Relaxed surfaces of NdRhCuGe2 (Cmme)

Miller indices refer to the conventional cell with roughly a = 5.8 Å, b = 10.2 Å, c = 6.0 Å. A slab's termination, or an adsorbate's site, needn't be the most stable one. Unless it was free, the lattice is the bulk crystal's, which may come from another functional.

A (010) slab (4 Cu, 8 Ge, 4 Nd and 4 Rh atoms), relaxed in RPBE with the first 12 atoms held:
20
Lattice="5.9341 0 0 0 6.046 0 0 0 24.6269" pbc="T T F"
Nd 2.967 1.514 6.894
Nd 0 4.531 6.894
Ge 0 1.536 7.66
Ge 2.967 4.51 7.66
Rh 1.484 0 9.11
Rh 4.451 0 9.11
Cu 1.484 3.023 9.11
Cu 4.451 3.023 9.11
Ge 2.967 1.521 10.416
Ge 0 4.525 10.416
Nd 0 1.484 11.71
Nd 2.967 4.562 11.71
Ge 2.967 1.538 13.032
Ge 0 4.508 13.032
Rh 1.484 0 14.303
Rh 4.451 0 14.303
Cu 1.484 3.023 14.314
Cu 4.451 3.023 14.314
Ge 0 1.456 15.558
Ge 2.967 4.59 15.558

A (010) slab (4 Cu, 8 Ge, 4 Nd and 4 Rh atoms), relaxed in RPBE with the first 12 atoms held:
20
Lattice="5.9341 0 0 0 6.046 0 0 0 24.6269" pbc="T T F"
Ge 0 1.466 6.587
Ge 2.967 4.58 6.587
Rh 1.484 0 7.831
Rh 4.451 0 7.831
Cu 1.484 3.023 7.844
Cu 4.451 3.023 7.844
Ge 2.967 1.521 9.123
Ge 0 4.525 9.123
Nd 0 1.484 10.416
Nd 2.967 4.562 10.416
Ge 2.967 1.521 11.71
Ge 0 4.525 11.71
Cu 1.484 3.023 12.971
Cu 4.451 3.023 12.971
Rh 1.484 0 13.076
Rh 4.451 0 13.076
Ge 0 1.559 14.472
Ge 2.967 4.487 14.472
Nd 2.967 1.521 15.238
Nd 0 4.525 15.238

A (010) slab with C added as an adsorbate (1 C, 4 Cu, 8 Ge, 4 Nd and 4 Rh atoms), relaxed in RPBE with the first 12 atoms held:
21
Lattice="5.9341 0 0 0 6.046 0 0 0 24.6269" pbc="T T F"
Ge 0 1.466 6.587
Ge 2.967 4.58 6.587
Rh 1.484 0 7.831
Rh 4.451 0 7.831
Cu 1.484 3.023 7.844
Cu 4.451 3.023 7.844
Ge 2.967 1.521 9.123
Ge 0 4.525 9.123
Nd 0 1.484 10.416
Nd 2.967 4.562 10.416
Ge 2.967 1.521 11.71
Ge 0 4.525 11.71
Cu 4.548 2.921 12.949
Rh 4.5 0.04 13.045
Cu 1.419 2.961 13.012
Rh 1.471 0.01 13.056
Ge 2.956 4.552 14.292
Ge 0.042 1.465 14.562
Nd 3.017 1.648 15.495
Nd 5.79 4.463 15.483
C 3.45 3.979 16.072

A (010) slab with C added as an adsorbate (1 C, 4 Cu, 8 Ge, 4 Nd and 4 Rh atoms), relaxed in RPBE with the first 12 atoms held:
21
Lattice="5.9341 0 0 0 6.046 0 0 0 24.6269" pbc="T T F"
Ge 0 1.466 6.587
Ge 2.967 4.58 6.587
Rh 1.484 0 7.831
Rh 4.451 0 7.831
Cu 1.484 3.023 7.844
Cu 4.451 3.023 7.844
Ge 2.967 1.521 9.123
Ge 0 4.525 9.123
Nd 0 1.484 10.416
Nd 2.967 4.562 10.416
Ge 2.967 1.521 11.71
Ge 0 4.525 11.71
Cu 1.567 3.107 12.966
Cu 4.367 3.107 12.966
Rh 1.518 6.024 13.056
Rh 4.416 6.024 13.056
Ge 0 1.478 14.289
Ge 2.967 4.581 14.575
Nd 2.967 1.614 15.465
Nd 0 4.427 15.512
C 0 2.076 16.1
